Relaxed crystal structures

SrMg2 (P63/mmc), relaxed in r2SCAN:
{"group": "P6_3/mmc", "cell": {"a": 6.462, "c": 10.423}, "sites": [["Sr", "4f", "1/3", "2/3", 0.0605], ["Mg", "2a", 0, 0, 0], ["Mg", "6h", 0.8341, 0.6682, 0.25]]}

SrMg2 (Fd-3m), relaxed in r2SCAN:
{"group": "Fd-3m", "origin": 2, "cell": {"a": 9.105}, "sites": [["Sr", "8b", 0.375, 0.375, 0.375], ["Mg", "16c", 0, 0, 0]]}

SrHg3 (P63/mmc), relaxed in r2SCAN:
{"group": "P6_3/mmc", "cell": {"a": 6.985, "c": 5.156}, "sites": [["Sr", "2c", "1/3", "2/3", 0.25], ["Hg", "6h", 0.8446, 0.6892, 0.25]]}

SrMgHg2 (Fm-3m), relaxed in PBEsol:
{"group": "Fm-3m", "cell": {"a": 7.379}, "sites": [["Sr", "4a", 0, 0, 0], ["Mg", "4b", 0.5, 0.5, 0.5], ["Hg", "8c", 0.25, 0.25, 0.25]]}

SrHg2Cd (Fm-3m), relaxed in PBEsol:
{"group": "Fm-3m", "cell": {"a": 7.363}, "sites": [["Sr", "4a", 0, 0, 0], ["Cd", "4b", 0.5, 0.5, 0.5], ["Hg", "8c", 0.25, 0.25, 0.25]]}

SrMg2Cd (Fm-3m), relaxed in PBEsol:
{"group": "Fm-3m", "cell": {"a": 7.395}, "sites": [["Sr", "4a", 0, 0, 0], ["Cd", "4b", 0.5, 0.5, 0.5], ["Mg", "8c", 0.25, 0.25, 0.25]]}

SrMgHg2 (Fm-3m), relaxed in r2SCAN:
{"group": "Fm-3m", "cell": {"a": 7.464}, "sites": [["Sr", "4a", 0, 0, 0], ["Mg", "4b", 0.5, 0.5, 0.5], ["Hg", "8c", 0.25, 0.25, 0.25]]}

SrCaHg2 (Fm-3m), relaxed in PBEsol:
{"group": "Fm-3m", "cell": {"a": 7.65}, "sites": [["Sr", "4a", 0, 0, 0], ["Ca", "4b", 0.5, 0.5, 0.5], ["Hg", "8c", 0.25, 0.25, 0.25]]}

SrZn2 (Imma), relaxed in PBEsol:
{"group": "Imma", "cell": {"a": 4.694, "b": 7.596, "c": 7.577}, "sites": [["Sr", "4e", 0, 0.25, 0.5557], ["Zn", "8h", 0, 0.0704, 0.1629]]}

SrMgHg2 (P4/mmm), relaxed in r2SCAN:
{"group": "P4/mmm", "cell": {"a": 3.636, "c": 7.702}, "sites": [["Sr", "1a", 0, 0, 0], ["Mg", "1b", 0, 0, 0.5], ["Hg", "2h", 0.5, 0.5, 0.2871]]}

Sr2Mg3Hg (R-3m), relaxed in r2SCAN:
{"group": "R-3m", "cell": {"a": 6.271, "c": 15.535}, "sites": [["Sr", "6c", 0, 0, 0.3734], ["Mg", "9d", 0.5, 0, 0.5], ["Hg", "3a", 0, 0, 0]]}
